Relaxed surfaces of Ba2Ni5Ge4 (C2/m)

Miller indices refer to the conventional cell with roughly a = 12.5 Å, b = 4.0 Å, c = 9.6 Å, beta = 118.4°. A slab's termination, or an adsorbate's site, needn't be the most stable one. Unless it was free, the lattice is the bulk crystal's, which may come from another functional.

A (001) slab (2 Ba, 4 Ge and 5 Ni atoms), relaxed in RPBE:
11
Lattice="4.1299 0 0 -2.0649 6.3692 0 0 0 21.7697" pbc="T T F"
Ba 0 2.517 8.056
Ge 2.065 5.339 8.306
Ni 0 5.989 9.169
Ni 2.065 3.908 10.257
Ge 2.065 1.568 10.516
Ni 0 0 10.885
Ge 0 4.802 11.254
Ni 0 2.461 11.513
Ni 2.065 0.38 12.601
Ge 0 1.03 13.463
Ba 2.065 3.852 13.714

A (001) slab with N added as an adsorbate (4 Ba, 8 Ge, 1 N and 10 Ni atoms), relaxed in RPBE with the first 12 atoms held:
23
Lattice="2.0649 6.3692 0 -8.2598 0 0 0 0 21.7697" pbc="T T F"
Ba -4.13 2.517 6.806
Ba 0 2.517 6.806
Ge -6.195 5.339 7.056
Ge -2.065 5.339 7.056
Ni -4.13 5.989 7.919
Ni 0 5.989 7.919
Ni -6.195 3.908 9.007
Ni -2.065 3.908 9.007
Ge -6.195 1.568 9.266
Ge -2.065 1.568 9.266
Ni -4.13 0 9.635
Ni 0 0 9.635
Ge -4.129 4.741 9.974
Ge -0.004 4.811 9.987
Ni 0 2.481 10.199
Ni -4.135 2.391 10.511
Ni -6.166 0.328 11.309
Ni -2.098 0.391 11.328
Ge 0.015 1.001 12.095
Ge -4.145 0.825 12.479
N -4.165 2.691 12.543
Ba -6.258 3.944 12.601
Ba -2.015 3.856 12.601

A (001) slab with N added as an adsorbate (4 Ba, 8 Ge, 1 N and 10 Ni atoms), relaxed in RPBE with the first 12 atoms held:
23
Lattice="2.0649 6.3692 0 -8.2598 0 0 0 0 21.7697" pbc="T T F"
Ba -4.13 2.517 6.806
Ba 0 2.517 6.806
Ge -6.195 5.339 7.056
Ge -2.065 5.339 7.056
Ni -4.13 5.989 7.919
Ni 0 5.989 7.919
Ni -6.195 3.908 9.007
Ni -2.065 3.908 9.007
Ge -6.195 1.568 9.266
Ge -2.065 1.568 9.266
Ni -4.13 0 9.635
Ni 0 0 9.635
Ge -4.121 4.802 9.947
Ge 0.017 4.761 10.003
Ni -4.141 2.482 10.2
Ni -0.022 2.415 10.314
Ni -1.998 0.353 11.321
Ni -6.077 0.285 11.448
Ge -4.002 1.114 12.131
Ge -0.055 1.084 12.385
Ba -2.113 4.035 12.502
Ba -6.157 3.969 12.575
N -4.972 6.218 12.987

A (001) slab with Ba2 beyond the crystal's formula (10 Ba, 16 Ge and 20 Ni atoms), relaxed in r2SCAN:
46
Lattice="4.0136 0 0 0 12.447 0 0 0 35.0451" pbc="T T F"
Ba 0 5.504 8.056
Ba 0 2.286 10.422
Ba 2.007 8.755 10.412
Ge 2.007 5.226 10.557
Ge 0 11.41 10.88
Ni 0 5.692 11.621
Ni 2.007 12.068 11.738
Ni 2.007 3.9 12.594
Ge 0 7.718 12.842
Ni 0 10.012 12.777
Ge 2.007 1.606 12.93
Ni 0 0.005 13.337
Ni 2.007 6.223 13.302
Ge 0 4.703 13.714
Ge 2.007 10.884 13.761
Ni 0 2.426 13.932
Ni 2.007 8.578 13.962
Ni 2.007 0.429 14.949
Ni 0 6.708 14.924
Ge 0 1.016 15.84
Ge 2.007 7.217 15.883
Ba 2.007 3.838 16.287
Ba 0 10.069 16.33
Ba 0 6.985 18.715
Ba 2.007 0.769 18.758
Ge 0 3.591 19.205
Ge 2.007 9.838 19.162
Ni 2.007 4.179 20.096
Ni 0 10.346 20.121
Ni 0 2.181 21.114
Ni 2.007 8.477 21.083
Ge 2.007 6.17 21.284
Ge 0 12.351 21.331
Ni 0 4.602 21.708
Ni 2.007 10.831 21.743
Ge 2.007 3.001 22.115
Ge 0 9.336 22.203
Ni 0 7.042 22.268
Ni 2.007 0.708 22.452
Ni 2.007 4.986 23.308
Ni 0 11.362 23.424
Ge 0 5.644 24.165
Ge 2.007 11.829 24.488
Ba 0 2.321 24.623
Ba 2.007 8.299 24.633
Ba 0 11.551 26.989

A (001) slab with Ba2 beyond the crystal's formula (6 Ba, 8 Ge and 10 Ni atoms), relaxed in r2SCAN:
24
Lattice="4.0136 0 0 -2.0068 6.2235 0 0 0 35.0451" pbc="T T F"
Ba 0 5.476 8.091
Ba 0 2.368 10.47
Ge 2.007 5.216 10.626
Ni 0 5.739 11.669
Ni 2.007 3.875 12.644
Ge 2.007 1.549 12.906
Ni 0 0.005 13.339
Ge 0 4.683 13.734
Ni 0 2.402 13.941
Ni 2.007 0.443 14.947
Ge 0 1.015 15.863
Ba 2.007 3.838 16.308
Ba 2.007 0.769 18.737
Ge 0 3.592 19.182
Ni 2.007 4.164 20.098
Ni 0 2.205 21.104
Ge 2.007 6.148 21.311
Ni 0 4.602 21.706
Ge 2.007 3.058 22.139
Ni 2.007 0.733 22.401
Ni 2.007 5.091 23.376
Ge 0 5.614 24.419
Ba 0 2.24 24.575
Ba 2.007 5.355 26.954
